Relaxed structures: CuVSSe

The amount of Cd in CuVSSe was varied, by putting it in place of one V atom in cells of 32 and 16 atoms. In each cell the atoms and the lattice relaxed.

Cd substituting for V in CuVSSe (Pmm2), 12.5% Cd, spin-polarized, relaxed in PBEsol (GPAW):
{"group": "Fmm2", "cell": {"a": 15.482, "b": 15.522, "c": 10.526}, "sites": [["Cd", "4a", 0, 0, 0.1733], ["Cu", "16e", 0.1239, 0.1303, 0.4196], ["Cu", "16e", 0.1291, 0.1251, 0.9014], ["S", "8c", 0, 0.1239, 0.8051], ["S", "8c", 0, 0.1337, 0.309], ["S", "16e", 0.2439, 0.124, 0.2996], ["Se", "8d", 0.1207, 0, 0.5451], ["Se", "8d", 0.1399, 0, 0.0372], ["Se", "16e", 0.1251, 0.2441, 0.0525], ["V", "4a", 0, 0, 0.6888], ["V", "8b", 0.25, 0.25, 0.189], ["V", "8c", 0, 0.2472, 0.6884], ["V", "8d", 0.2434, 0, 0.6842]]}

Cd substituting for V in CuVSSe (Pmm2), 25% Cd, spin-polarized, relaxed in PBEsol (GPAW):
16
Lattice="3.8806 3.8603 5.3679 -3.8806 3.8603 -5.3679 -3.8806 3.8603 5.3679" pbc="T T T"
Cu -3.867 3.856 -3.64
Se -4.051 5.79 -2.217
Cd -1.94 5.79 -0.759
V -1.94 1.93 -0.72
V -5.821 5.79 -0.67
S -1.94 3.724 0.618
S -5.821 7.714 0.57
S -1.94 7.857 0.618
Cu 0.013 3.865 1.728
Cu -3.894 7.716 1.728
Se -3.883 5.79 3.206
Se 0.003 5.79 3.206
Se -3.711 9.651 3.151
V -1.94 5.79 4.682
S -1.94 7.728 5.938
Cu -0.013 7.725 7.096
